Relaxed structures from a DFT study of interstitial H near the interface of h-BN on monolayer MoS2

They can include metastable forms and reference structures, such as a clean host or a free molecule. Learned potentials proposed many of the starting structures, and made any amorphous part.

A periodic cell (B126HMo26N126S52, charge -1), relaxed in r2SCAN+rVV10:
331
Lattice="11.4384 0 0 0 19.8119 0 0 0 16.3476" pbc="T T T"
S 11.149 0.054 1.511
S 8.07 0.81 1.517
S 4.994 1.572 1.519
S 1.913 2.337 1.52
S 10.271 3.096 1.522
S 7.193 3.855 1.524
S 4.111 4.618 1.525
S 1.032 5.38 1.526
S 9.394 6.14 1.527
S 6.314 6.902 1.528
S 3.231 7.662 1.528
S 0.154 8.422 1.527
S 8.514 9.183 1.527
S 5.434 9.944 1.527
S 2.353 10.701 1.525
S 10.711 11.461 1.522
S 7.63 12.227 1.524
S 4.556 12.987 1.521
S 1.475 13.743 1.513
S 9.825 14.51 1.513
S 6.751 15.279 1.517
S 3.682 16.041 1.51
S 0.593 16.804 1.486
S 8.944 17.574 1.51
S 5.874 18.335 1.514
S 2.801 19.1 1.51
Mo 1.916 15.533 3.048
Mo 10.27 16.299 3.048
Mo 1.036 18.587 3.046
Mo 6.313 0.298 3.066
Mo 3.234 1.062 3.064
Mo 0.155 1.824 3.066
Mo 8.513 2.583 3.071
Mo 5.433 3.346 3.073
Mo 2.353 4.11 3.074
Mo 10.713 4.87 3.076
Mo 7.635 5.631 3.077
Mo 4.553 6.394 3.078
Mo 1.473 7.156 3.078
Mo 9.835 7.916 3.078
Mo 6.755 8.678 3.078
Mo 3.674 9.439 3.077
Mo 0.594 10.199 3.075
Mo 8.954 10.962 3.075
Mo 5.874 11.723 3.074
Mo 2.795 12.482 3.068
Mo 11.152 13.245 3.064
Mo 8.07 14.01 3.066
Mo 4.994 14.771 3.064
Mo 7.191 17.062 3.062
Mo 4.116 17.824 3.059
Mo 9.392 19.35 3.06
S 11.156 0.039 4.606
S 8.073 0.801 4.616
S 4.991 1.563 4.618
S 1.912 2.326 4.618
S 10.274 3.087 4.621
S 7.193 3.848 4.625
S 4.11 4.613 4.626
S 1.032 5.376 4.627
S 9.395 6.137 4.628
S 6.314 6.901 4.629
S 3.231 7.663 4.629
S 0.154 8.425 4.629
S 8.515 9.187 4.628
S 5.434 9.949 4.627
S 2.353 10.71 4.625
S 10.713 11.473 4.622
S 7.632 12.236 4.621
S 4.552 12.996 4.619
S 1.474 13.761 4.609
S 9.832 14.525 4.608
S 6.75 15.284 4.614
S 3.67 16.044 4.605
S 0.594 16.807 4.592
S 8.954 17.568 4.605
S 5.871 18.329 4.612
S 2.79 19.091 4.605
B 2.397 0.051 7.942
N 6.211 0.052 7.925
N 3.759 0.523 7.939
B 11.384 0.523 7.941
N 1.308 0.994 7.941
B 8.933 0.996 7.939
N 10.295 1.466 7.94
B 1.581 2.411 7.938
B 10.568 2.883 7.942
N 0.492 3.354 7.942
B 11.385 7.127 7.943
N 1.309 7.598 7.946
N 10.295 8.07 7.95
B 1.581 9.013 7.936
B 10.568 9.485 7.935
N 0.492 9.958 7.933
N 9.479 10.429 7.948
B 3.215 10.9 7.948
N 4.576 11.372 7.949
B 7.3 12.315 7.941
B 4.848 12.787 7.942
N 6.21 13.259 7.94
B 6.483 14.674 7.94
N 5.393 15.617 7.945
B 5.665 17.032 7.927
N 7.028 17.503 7.931
N 4.575 17.976 7.934
B 7.3 18.92 7.923
B 4.848 19.392 7.923
N 8.662 19.391 7.942
B 6.483 1.468 7.953
B 4.033 1.94 7.959
N 7.845 1.939 7.967
N 5.394 2.411 7.991
N 2.943 2.882 7.971
B 8.116 3.355 7.994
B 5.667 3.826 8.028
N 9.478 3.826 7.981
B 3.216 4.297 7.995
N 7.028 4.297 8.048
B 0.764 4.769 7.95
N 4.577 4.768 8.048
N 2.127 5.24 7.981
B 9.75 5.241 7.98
B 7.3 5.712 8.046
N 11.112 5.712 7.958
B 4.849 6.183 8.045
N 8.661 6.184 8.022
B 2.399 6.655 7.977
N 3.76 7.126 8.019
B 8.933 7.598 7.986
B 6.482 8.069 8.02
B 4.032 8.54 7.987
N 7.844 8.541 7.999
N 5.393 9.012 8.001
N 2.943 9.485 7.956
B 8.116 9.956 7.958
B 5.666 10.427 7.957
N 7.027 10.9 7.953
B 0.764 11.372 7.955
N 2.125 11.845 7.968
B 9.752 11.844 7.96
N 11.113 12.317 7.987
N 8.662 12.788 7.968
B 2.397 13.259 7.985
N 3.759 13.732 7.974
B 11.385 13.73 8.013
N 1.308 14.203 8.032
B 8.934 14.202 7.982
N 10.296 14.674 8.03
B 4.031 15.146 7.965
N 7.845 15.145 7.968
B 1.58 15.617 8.021
N 2.941 16.09 8.002
B 10.567 16.088 8.018
N 0.491 16.561 8.042
B 8.117 16.56 7.957
N 9.479 17.032 7.997
B 3.214 17.504 7.964
B 0.763 17.976 7.992
N 2.124 18.447 7.978
B 9.751 18.447 7.965
N 11.112 18.918 7.979
N 6.21 6.655 8.066
B 0.495 16.566 11.12
N 2.401 0.056 11.237
B 6.214 0.059 11.247
B 3.764 0.531 11.243
N 11.388 0.528 11.236
B 1.312 1.002 11.237
N 8.937 1 11.247
B 10.298 1.474 11.242
B 7.847 1.946 11.248
B 5.397 2.417 11.249
B 2.945 2.888 11.249
B 0.494 3.36 11.249
B 9.481 3.831 11.249
B 7.03 4.303 11.248
B 4.579 4.774 11.249
B 2.128 5.245 11.25
N 9.754 5.245 11.25
N 7.303 5.717 11.248
B 11.115 5.717 11.249
N 4.851 6.189 11.249
B 8.664 6.189 11.248
B 6.213 6.66 11.247
B 3.762 7.131 11.249
B 1.311 7.603 11.25
N 8.937 7.604 11.249
N 6.485 8.076 11.25
B 10.298 8.074 11.249
B 7.847 8.546 11.249
B 5.396 9.018 11.25
B 0.494 9.96 11.25
B 9.481 10.432 11.249
N 0.767 11.377 11.249
B 2.129 11.846 11.245
N 9.754 11.849 11.249
B 11.115 12.316 11.238
B 8.664 12.79 11.245
N 2.401 13.265 11.238
B 3.764 13.735 11.239
N 11.389 13.736 11.223
B 1.312 14.202 11.206
N 8.938 14.208 11.238
B 10.297 14.674 11.206
N 4.036 15.152 11.239
B 7.848 15.151 11.238
N 1.584 15.624 11.188
B 5.399 15.624 11.244
B 2.952 16.096 11.206
N 10.573 16.095 11.188
N 8.121 16.567 11.237
N 5.67 17.039 11.248
B 9.478 17.041 11.205
N 3.219 17.51 11.223
B 7.031 17.512 11.242
N 0.767 17.98 11.19
B 4.583 17.984 11.237
B 2.134 18.457 11.206
N 9.755 18.454 11.221
N 7.304 18.926 11.247
B 11.113 18.93 11.205
N 4.853 19.397 11.248
B 8.663 19.4 11.236
N 6.486 1.472 11.251
N 4.035 1.943 11.251
N 1.583 2.414 11.25
N 10.571 2.886 11.251
N 8.12 3.358 11.25
N 5.668 3.83 11.25
N 3.217 4.301 11.252
N 0.766 4.773 11.252
N 2.4 6.66 11.251
N 11.387 7.132 11.25
N 4.034 8.547 11.251
N 1.583 9.019 11.252
B 2.945 9.489 11.251
N 10.571 9.49 11.251
N 8.12 9.963 11.252
N 5.669 10.435 11.254
N 3.218 10.906 11.253
B 7.03 10.905 11.252
B 4.58 11.376 11.252
N 7.303 12.322 11.255
N 4.852 12.793 11.254
B 6.214 13.264 11.251
N 6.487 14.681 11.252
H 0.501 16.606 13.182
N 0.497 16.583 14.22
N 7.036 4.315 14.447
B 7.308 5.731 14.45
N 6.219 6.672 14.431
B 6.49 1.488 14.541
B 4.042 1.964 14.545
N 7.852 1.956 14.528
N 5.403 2.429 14.505
N 2.952 2.902 14.536
B 8.124 3.375 14.502
B 5.675 3.846 14.467
N 9.485 3.845 14.518
B 3.225 4.319 14.507
N 4.586 4.786 14.45
N 2.135 5.259 14.521
B 9.758 5.262 14.518
N 11.12 5.731 14.543
B 4.858 6.201 14.453
N 8.669 6.203 14.475
B 2.407 6.673 14.524
N 3.768 7.143 14.48
B 8.941 7.616 14.511
B 6.491 8.085 14.478
N 10.303 8.089 14.548
B 4.041 8.556 14.513
N 7.852 8.559 14.498
N 5.401 9.028 14.499
N 2.951 9.5 14.547
B 8.124 9.971 14.543
B 5.673 10.44 14.548
N 2.134 11.859 14.549
B 9.756 11.857 14.549
N 11.121 12.337 14.522
N 8.667 12.803 14.548
B 2.414 13.262 14.539
B 11.39 13.738 14.494
N 1.318 14.217 14.484
B 8.927 14.21 14.539
N 10.298 14.69 14.483
B 1.634 15.592 14.46
N 2.949 16.104 14.515
B 10.512 16.085 14.46
N 9.479 17.047 14.516
B 3.225 17.525 14.544
B 0.78 18.058 14.499
N 2.13 18.47 14.542
B 9.749 18.471 14.541
N 11.118 18.941 14.541
B 2.409 0.086 14.582
N 6.216 0.068 14.572
N 3.767 0.544 14.572
B 11.391 0.559 14.584
N 1.315 1.016 14.583
B 8.939 1.018 14.563
N 10.301 1.488 14.572
B 1.59 2.438 14.575
B 10.575 2.908 14.565
N 0.499 3.374 14.567
B 0.772 4.791 14.553
B 11.393 7.146 14.556
N 1.317 7.616 14.554
B 1.59 9.029 14.566
B 10.575 9.502 14.565
N 0.499 9.976 14.571
N 9.486 10.448 14.554
B 3.225 10.911 14.562
N 7.034 10.915 14.553
B 0.773 11.386 14.554
N 4.584 11.386 14.562
B 7.304 12.326 14.572
B 4.858 12.796 14.576
N 6.217 13.273 14.578
N 3.766 13.746 14.551
B 6.486 14.684 14.579
B 4.048 15.152 14.56
N 7.849 15.16 14.552
N 5.399 15.632 14.573
B 8.107 16.573 14.56
B 5.668 17.047 14.582
N 7.029 17.519 14.578
N 4.576 17.992 14.57
B 7.302 18.937 14.578
B 4.855 19.413 14.58
N 8.669 19.406 14.56

A periodic cell (B126HMo26N126S52, charge -1), relaxed in r2SCAN+rVV10:
331
Lattice="11.4384 0 0 0 19.8119 0 0 0 16.3476" pbc="T T T"
S 4.549 0.433 1.525
S 1.471 1.196 1.524
S 9.828 1.961 1.519
S 6.749 2.725 1.516
S 3.672 3.488 1.515
S 0.591 4.253 1.515
S 8.948 5.014 1.513
S 5.87 5.777 1.513
S 2.791 6.543 1.516
S 11.15 7.305 1.517
S 8.07 8.065 1.518
S 4.988 8.83 1.522
S 1.91 9.596 1.528
S 10.273 10.356 1.53
S 7.19 11.117 1.531
S 4.106 11.881 1.539
S 1.032 12.643 1.549
S 9.394 13.401 1.543
S 6.308 14.161 1.542
S 8.513 16.44 1.54
S 5.427 17.2 1.538
S 2.349 17.958 1.541
S 10.71 18.72 1.534
S 7.629 19.485 1.527
S 3.226 14.921 1.553
S 0.153 15.679 1.554
Mo 11.148 0.695 3.081
Mo 8.068 1.458 3.075
Mo 4.99 2.219 3.074
Mo 1.911 2.982 3.073
Mo 10.268 3.745 3.07
Mo 7.189 4.506 3.069
Mo 4.111 5.268 3.069
Mo 1.031 6.03 3.07
Mo 9.389 6.791 3.071
Mo 6.309 7.553 3.072
Mo 3.23 8.317 3.077
Mo 0.151 9.078 3.08
Mo 8.51 9.839 3.081
Mo 5.429 10.602 3.087
Mo 2.35 11.366 3.096
Mo 10.711 12.127 3.098
Mo 7.631 12.889 3.095
Mo 4.549 13.652 3.103
Mo 1.471 14.414 3.109
Mo 9.832 15.175 3.104
Mo 6.751 15.937 3.096
Mo 3.67 16.697 3.102
Mo 0.59 17.458 3.101
Mo 8.949 18.222 3.09
Mo 5.87 18.983 3.085
Mo 2.79 19.744 3.086
S 4.553 0.446 4.637
S 1.47 1.208 4.636
S 9.825 1.971 4.631
S 6.749 2.732 4.628
S 3.672 3.493 4.627
S 0.59 4.255 4.626
S 8.947 5.014 4.625
S 5.87 5.774 4.625
S 2.791 6.536 4.627
S 11.148 7.295 4.628
S 8.069 8.054 4.63
S 4.989 8.817 4.633
S 1.909 9.579 4.639
S 10.27 10.339 4.641
S 7.191 11.103 4.643
S 5.434 17.211 4.65
S 10.705 18.736 4.646
S 7.628 19.498 4.638
S 4.11 11.868 4.651
S 1.031 12.63 4.659
S 9.391 13.394 4.655
S 6.313 14.161 4.654
S 3.232 14.923 4.663
S 0.15 15.685 4.663
S 8.51 16.45 4.652
S 2.351 17.972 4.653
N 6.348 0.413 7.949
B 8.255 3.714 7.946
B 5.802 4.186 7.937
N 7.165 4.658 7.918
N 4.713 5.129 7.942
B 7.437 6.074 7.929
B 4.986 6.545 7.941
N 8.799 6.545 7.936
N 6.348 7.018 7.938
B 0.084 7.489 7.948
N 3.897 7.488 7.946
N 1.446 7.959 7.937
B 1.719 9.377 7.942
N 0.629 10.318 7.938
B 0.902 11.736 7.942
N 2.264 12.204 7.938
N 11.25 12.677 7.94
B 2.535 13.623 7.947
B 0.087 14.094 7.939
N 1.447 14.564 7.899
N 10.433 15.036 7.93
B 4.169 15.507 7.948
B 1.719 15.977 7.931
N 3.082 16.452 7.923
B 10.707 16.45 7.936
N 0.629 16.924 7.926
B 8.256 16.922 7.949
B 5.804 17.393 7.945
N 9.617 17.395 7.941
N 7.166 17.867 7.938
N 4.714 18.339 7.948
B 7.438 19.28 7.948
B 2.535 0.411 8.021
B 0.085 0.883 8.033
N 3.896 0.885 8.003
B 9.073 1.355 7.982
B 6.62 1.827 7.951
N 10.434 1.827 8.022
B 4.168 2.298 7.995
N 7.983 2.299 7.952
B 1.717 2.769 8.042
N 5.53 2.771 7.955
N 3.079 3.243 8.018
B 10.706 3.241 8.012
N 0.628 3.714 8.031
N 9.617 4.185 7.968
B 3.351 4.657 7.981
B 0.9 5.128 7.992
N 2.262 5.6 7.976
B 9.889 5.601 7.955
N 11.25 6.072 7.963
B 2.535 7.016 7.951
B 9.071 7.962 7.96
B 6.621 8.434 7.98
N 10.433 8.432 7.951
B 4.17 8.905 7.968
N 7.982 8.905 7.991
N 5.532 9.376 8
N 3.081 9.847 7.956
B 10.706 9.849 7.963
B 8.255 10.321 8.019
B 5.804 10.793 8.029
N 9.616 10.791 7.996
B 3.353 11.264 7.974
N 7.166 11.263 8.048
N 4.716 11.733 8.012
B 9.89 12.208 7.989
B 7.439 12.679 8.036
N 8.799 13.149 8.007
B 4.987 13.15 8.006
N 6.349 13.62 8.021
N 3.899 14.092 7.955
B 9.073 14.564 7.975
B 6.621 15.035 7.986
N 7.982 15.508 7.967
N 5.532 15.979 7.953
B 3.352 17.864 7.955
B 0.902 18.336 7.976
N 2.264 18.811 7.985
B 9.89 18.809 7.971
N 11.251 19.282 7.999
B 4.985 19.752 7.967
N 8.8 19.754 7.965
N 1.446 1.356 8.053
N 2.551 13.6 11.134
N 0.06 14.08 11.127
N 1.722 16.001 11.12
N 2.539 0.416 11.224
B 6.351 0.408 11.246
N 0.086 0.886 11.236
B 3.9 0.882 11.235
B 1.448 1.354 11.235
N 9.074 1.353 11.246
N 6.624 1.826 11.247
B 10.436 1.825 11.245
N 4.173 2.3 11.243
B 7.986 2.295 11.247
N 1.721 2.772 11.244
B 5.535 2.768 11.245
B 3.083 3.241 11.244
N 10.708 3.242 11.247
B 0.632 3.713 11.246
N 8.258 3.712 11.246
N 5.807 4.184 11.245
B 9.62 4.184 11.246
N 3.356 4.657 11.245
B 7.169 4.655 11.245
N 0.904 5.128 11.246
B 4.717 5.127 11.244
B 2.266 5.601 11.245
N 9.892 5.599 11.246
N 7.441 6.069 11.244
B 11.254 6.073 11.247
N 4.99 6.54 11.243
B 8.803 6.543 11.244
N 2.538 7.013 11.243
B 6.351 7.013 11.243
N 0.087 7.485 11.247
B 3.9 7.485 11.241
B 1.449 7.962 11.243
N 9.075 7.955 11.243
N 6.623 8.424 11.241
B 10.437 8.433 11.243
N 4.172 8.895 11.234
B 7.984 8.9 11.24
N 1.72 9.371 11.235
B 5.533 9.37 11.233
B 3.083 9.845 11.217
N 10.707 9.843 11.235
B 0.632 10.328 11.232
N 8.254 10.31 11.233
N 5.806 10.78 11.225
B 9.616 10.789 11.217
N 3.358 11.249 11.179
B 7.165 11.257 11.226
N 0.901 11.731 11.214
B 4.714 11.728 11.194
B 2.272 12.217 11.168
N 9.88 12.195 11.178
N 7.434 12.669 11.219
B 11.246 12.691 11.165
N 4.991 13.138 11.181
B 8.797 13.144 11.192
B 6.344 13.613 11.212
B 3.882 14.077 11.169
N 9.06 14.558 11.179
N 6.615 15.03 11.231
B 10.439 15.016 11.165
N 4.165 15.503 11.215
B 7.978 15.499 11.22
B 5.518 15.97 11.233
B 3.062 16.448 11.161
N 10.707 16.446 11.212
B 0.645 16.913 11.159
N 8.254 16.918 11.241
N 5.803 17.391 11.238
B 9.624 17.381 11.234
N 3.357 17.873 11.173
B 7.165 17.857 11.246
N 0.902 18.346 11.173
B 4.713 18.334 11.217
B 2.264 18.808 11.188
N 9.89 18.806 11.238
N 7.439 19.277 11.249
B 11.254 19.277 11.217
B 8.803 19.745 11.246
N 4.99 19.754 11.236
B 1.443 14.563 11.556
H 1.441 14.574 12.774
N 1.451 1.335 14.433
B 1.723 2.75 14.443
N 7.17 11.248 14.428
B 2.54 0.39 14.472
N 6.352 0.393 14.531
B 0.091 0.861 14.455
N 3.901 0.865 14.48
B 9.078 1.335 14.502
B 6.625 1.808 14.53
N 10.44 1.807 14.462
B 4.173 2.279 14.487
N 7.988 2.28 14.531
N 5.535 2.753 14.527
N 3.084 3.224 14.466
B 10.711 3.222 14.473
N 0.634 3.695 14.455
B 8.26 3.695 14.538
B 5.807 4.168 14.545
N 9.622 4.167 14.518
B 3.356 4.639 14.502
B 0.905 5.11 14.494
N 4.718 5.113 14.539
N 2.267 5.583 14.508
B 9.893 5.583 14.528
B 7.442 6.058 14.549
N 11.255 6.055 14.522
B 4.991 6.53 14.535
N 8.804 6.529 14.543
B 2.54 7.001 14.529
N 6.353 7.002 14.536
B 0.089 7.473 14.534
N 3.902 7.473 14.529
N 1.451 7.944 14.544
B 9.076 7.947 14.515
B 6.626 8.419 14.491
N 10.438 8.417 14.527
B 4.174 8.892 14.508
N 7.988 8.89 14.478
N 5.536 9.362 14.472
N 3.085 9.834 14.536
B 10.711 9.835 14.529
B 8.261 10.308 14.455
B 5.808 10.779 14.454
N 9.623 10.778 14.492
N 4.718 11.72 14.503
B 9.898 12.195 14.549
B 7.443 12.664 14.454
B 4.987 13.136 14.536
N 8.806 13.134 14.508
N 6.351 13.605 14.476
B 6.626 15.018 14.516
N 7.99 15.489 14.534
N 7.171 17.847 14.547
N 4.717 18.317 14.548
N 2.268 18.788 14.536
B 9.897 18.788 14.531
B 7.443 19.261 14.534
N 11.258 19.259 14.503
B 4.99 19.731 14.517
N 8.806 19.733 14.52
N 7.17 4.64 14.564
B 1.723 9.362 14.553
N 0.634 10.305 14.576
B 3.356 11.252 14.566
B 0.907 11.722 14.648
B 9.083 14.547 14.569
B 4.173 15.488 14.645
N 5.536 15.96 14.564
B 8.262 16.903 14.553
B 5.808 17.373 14.552
N 9.624 17.375 14.582
B 3.355 17.842 14.588
B 0.908 18.312 14.571
N 2.269 12.192 14.686
N 11.256 12.664 14.681
N 3.9 14.074 14.67
N 10.442 15.016 14.698
N 3.084 16.43 14.703
B 10.714 16.43 14.661
N 0.637 16.902 14.703
B 2.537 13.608 14.79
B 0.097 14.077 14.797
B 1.724 15.953 14.807
N 1.453 14.544 15.007

A periodic cell (B126HMo26N126S52, charge -1), relaxed in r2SCAN+rVV10:
331
Lattice="11.4384 0 0 0 19.8119 0 0 0 16.3476" pbc="T T T"
S 1.667 0.043 1.523
S 10.026 0.808 1.517
S 6.939 1.573 1.518
S 3.861 2.331 1.521
S 0.784 3.092 1.522
S 9.141 3.859 1.525
S 6.061 4.618 1.525
S 2.98 5.375 1.52
S 11.337 6.139 1.524
S 8.261 6.903 1.529
S 5.185 7.664 1.52
S 2.099 8.427 1.515
S 10.457 9.191 1.523
S 7.385 9.954 1.524
S 4.306 10.719 1.518
S 1.22 11.483 1.52
S 9.58 12.242 1.524
S 6.503 13.003 1.524
S 3.423 13.769 1.527
S 0.344 14.528 1.527
S 8.701 15.283 1.523
S 5.619 16.046 1.526
S 2.544 16.809 1.523
S 10.907 17.568 1.522
S 7.821 18.33 1.517
S 4.738 19.094 1.523
Mo 8.262 0.3 3.07
Mo 5.181 1.062 3.077
Mo 2.103 1.823 3.079
Mo 10.462 2.585 3.077
Mo 7.381 3.347 3.079
Mo 4.301 4.109 3.078
Mo 1.222 4.87 3.078
Mo 9.581 5.633 3.084
Mo 6.5 6.396 3.082
Mo 3.42 7.157 3.072
Mo 0.342 7.92 3.075
Mo 8.701 8.683 3.082
Mo 5.621 9.445 3.075
Mo 2.542 10.207 3.07
Mo 10.901 10.97 3.077
Mo 7.822 11.732 3.08
Mo 4.743 12.494 3.079
Mo 1.663 13.255 3.081
Mo 10.022 14.018 3.082
Mo 6.942 14.779 3.082
Mo 3.861 15.543 3.086
Mo 0.786 16.303 3.083
Mo 9.143 17.064 3.076
Mo 6.063 17.826 3.077
Mo 2.983 18.585 3.082
Mo 11.343 19.349 3.075
S 1.661 0.047 4.635
S 10.02 0.805 4.629
S 6.943 1.565 4.63
S 3.862 2.331 4.633
S 0.783 3.091 4.633
S 9.142 3.85 4.636
S 6.058 4.615 4.636
S 2.981 5.381 4.631
S 11.345 6.143 4.635
S 8.26 6.905 4.64
S 5.176 7.669 4.631
S 2.103 8.43 4.626
S 10.464 9.193 4.634
S 7.378 9.955 4.634
S 4.299 10.713 4.629
S 1.224 11.473 4.631
S 9.582 12.239 4.635
S 6.503 13 4.636
S 3.423 13.76 4.639
S 0.342 14.524 4.639
S 8.702 15.289 4.635
S 5.626 16.051 4.638
S 2.543 16.812 4.644
S 10.899 17.575 4.634
S 7.825 18.337 4.629
S 4.746 19.098 4.635
N 8.288 0.136 7.908
N 5.836 0.607 7.938
B 11.012 1.077 7.943
N 0.934 1.55 7.945
B 8.56 1.55 7.94
N 9.922 2.023 7.949
B 3.658 2.491 7.944
N 2.568 3.437 7.937
B 2.841 4.851 7.946
B 2.023 7.21 7.938
N 3.386 7.681 7.923
N 0.933 8.153 7.944
B 3.658 9.098 7.919
B 1.206 9.569 7.929
N 5.02 9.568 7.933
N 2.568 10.041 7.908
N 0.117 10.512 7.938
B 5.292 10.986 7.941
B 2.841 11.458 7.943
N 6.654 11.456 7.943
B 9.378 12.4 7.945
N 8.288 13.343 7.938
B 8.561 14.76 7.949
B 7.743 17.117 7.942
N 9.106 17.588 7.926
N 6.653 18.06 7.947
B 9.379 19.003 7.923
B 6.926 19.474 7.93
N 10.74 19.475 7.937
B 4.474 0.132 7.971
B 2.024 0.603 7.97
N 3.385 1.077 7.955
B 6.109 2.021 7.95
N 7.471 2.495 7.964
B 1.206 2.964 7.95
N 5.02 2.965 7.953
B 10.194 3.437 7.99
N 0.117 3.909 7.978
B 7.744 3.908 8.012
B 5.293 4.38 7.979
N 9.105 4.381 8.034
N 6.654 4.852 8.024
B 0.388 5.324 7.987
N 4.203 5.323 7.958
N 1.75 5.795 7.952
B 9.376 5.795 8.049
B 6.926 6.266 8.035
N 10.738 6.267 8.025
B 4.476 6.738 7.96
N 5.837 7.209 7.997
B 11.01 7.682 7.995
B 8.559 8.153 8.027
B 6.109 8.625 7.978
N 9.921 8.625 8.005
N 7.47 9.096 7.997
B 10.194 10.04 7.965
B 7.743 10.512 7.963
N 9.104 10.983 7.952
B 0.391 11.929 7.955
N 4.203 11.929 7.951
N 1.752 12.4 7.97
B 6.925 12.873 7.951
N 10.74 12.871 7.956
B 4.474 13.346 7.997
B 2.025 13.817 8.025
N 5.836 13.816 7.981
N 3.386 14.287 8.045
B 11.014 14.288 7.988
N 0.936 14.758 8.035
B 6.108 15.232 7.994
N 9.924 15.23 7.962
N 7.471 15.702 7.953
N 5.02 16.174 8.035
B 10.197 16.645 7.969
N 0.119 17.116 8.009
B 5.291 17.588 8.006
B 2.841 18.057 8.048
B 0.392 18.53 7.99
N 4.202 18.531 8.015
N 1.752 19.002 8.007
N 8.287 6.739 8.062
B 3.657 15.703 8.07
B 1.21 16.174 8.056
N 2.569 16.645 8.073
N 4.476 0.142 11.219
B 8.286 0.132 11.213
N 2.023 0.614 11.224
B 5.835 0.607 11.219
B 3.385 1.08 11.229
N 11.01 1.08 11.227
B 0.935 1.55 11.231
N 8.559 1.551 11.22
N 6.109 2.026 11.228
B 9.922 2.02 11.231
N 3.658 2.499 11.237
B 7.471 2.493 11.234
N 1.206 2.969 11.24
B 5.02 2.967 11.239
B 2.568 3.439 11.241
N 10.194 3.438 11.247
B 0.118 3.909 11.247
N 5.292 4.384 11.249
N 2.841 4.855 11.24
N 0.39 5.326 11.25
B 4.203 5.326 11.241
B 1.752 5.798 11.237
N 4.475 6.741 11.233
N 2.024 7.212 11.222
B 5.837 7.212 11.245
B 3.386 7.685 11.218
N 11.012 7.684 11.246
B 0.935 8.157 11.226
N 6.11 8.626 11.239
N 3.658 9.098 11.207
N 1.207 9.57 11.216
B 5.02 9.57 11.222
B 2.569 10.045 11.212
N 10.194 10.041 11.243
B 0.118 10.516 11.231
N 7.743 10.511 11.247
N 5.293 10.982 11.222
B 9.105 10.985 11.246
N 2.841 11.456 11.22
B 6.653 11.456 11.237
N 0.389 11.928 11.235
B 4.203 11.929 11.222
B 1.752 12.408 11.242
N 9.375 12.397 11.242
N 6.926 12.868 11.238
B 10.737 12.873 11.237
N 4.477 13.338 11.226
B 8.286 13.343 11.239
B 5.836 13.814 11.232
N 11.005 14.283 11.229
N 8.557 14.755 11.23
N 6.111 15.226 11.227
B 9.919 15.23 11.226
B 7.467 15.7 11.225
N 10.186 16.644 11.212
B 0.119 17.108 11.247
N 7.739 17.116 11.217
B 9.101 17.586 11.212
B 6.645 18.058 11.231
N 9.375 19.004 11.21
N 6.924 19.477 11.213
B 10.742 19.47 11.23
N 7.743 3.911 11.254
B 9.105 4.38 11.257
B 6.654 4.853 11.256
N 9.378 5.797 11.269
N 6.927 6.269 11.263
B 10.739 6.269 11.255
B 8.289 6.74 11.266
N 8.561 8.155 11.263
B 9.923 8.628 11.251
B 7.471 9.098 11.25
N 2.022 13.814 11.269
B 3.39 14.295 11.259
B 0.93 14.768 11.259
N 3.669 15.689 11.283
N 1.187 16.168 11.28
B 5.011 16.167 11.256
N 5.29 17.589 11.259
N 2.842 18.079 11.281
N 0.388 18.533 11.254
B 4.191 18.533 11.252
B 1.759 19.001 11.252
B 2.566 16.645 11.585
H 2.566 16.644 12.945
B 2.566 16.651 14.303
N 2.292 8.63 14.446
B 8.284 0.142 14.466
B 5.835 0.612 14.527
N 9.644 0.618 14.473
N 7.196 1.088 14.48
B 9.916 2.029 14.509
B 7.466 2.499 14.511
N 8.827 2.974 14.515
N 6.377 3.444 14.546
B 4.197 5.33 14.547
B 1.747 5.802 14.534
N 5.559 5.803 14.547
N 3.109 6.274 14.513
B 10.735 6.274 14.549
N 0.658 6.745 14.517
B 5.831 7.218 14.527
B 3.381 7.689 14.474
B 0.931 8.16 14.485
N 4.742 8.16 14.479
B 9.918 8.632 14.544
B 7.465 9.105 14.55
N 11.279 9.101 14.504
B 5.014 9.576 14.487
B 2.564 10.046 14.46
N 6.376 10.047 14.529
B 0.114 10.518 14.517
N 3.926 10.516 14.468
N 1.474 10.985 14.489
B 4.197 11.933 14.527
B 1.748 12.403 14.55
N 8.832 16.182 14.538
B 9.103 17.598 14.507
B 6.653 18.068 14.524
N 10.459 18.073 14.53
N 8.014 18.542 14.47
N 5.568 19.015 14.549
B 10.734 19.484 14.521
N 0.653 0.148 14.574
B 3.381 1.078 14.582
B 0.928 1.556 14.575
N 4.745 1.558 14.562
N 2.291 2.03 14.597
N 11.277 2.503 14.551
B 5.015 2.969 14.563
B 2.564 3.441 14.585
B 0.112 3.915 14.563
N 3.926 3.916 14.579
N 1.474 4.388 14.574
B 9.099 4.386 14.551
B 6.648 4.858 14.557
N 10.461 4.86 14.561
N 8.01 5.331 14.566
B 8.282 6.746 14.565
N 9.645 7.217 14.559
N 7.192 7.689 14.551
N 8.828 9.574 14.563
B 9.1 10.991 14.574
B 6.648 11.464 14.557
N 10.462 11.458 14.566
N 8.011 11.933 14.59
N 5.56 12.404 14.554
N 3.109 12.868 14.566
B 10.736 12.877 14.588
N 0.657 13.341 14.598
B 8.285 13.352 14.592
B 5.829 13.826 14.576
N 9.647 13.82 14.597
B 3.374 14.294 14.593
N 7.196 14.293 14.587
B 0.941 14.763 14.6
N 4.745 14.764 14.585
N 2.29 15.217 14.608
B 9.926 15.24 14.568
B 7.471 15.711 14.563
N 11.281 15.709 14.574
B 5.016 16.189 14.59
N 6.387 16.654 14.569
B 0.12 17.132 14.569
N 3.946 17.13 14.599
N 1.462 17.609 14.594
B 4.204 18.53 14.583
B 1.742 19.004 14.59
N 3.11 19.483 14.584
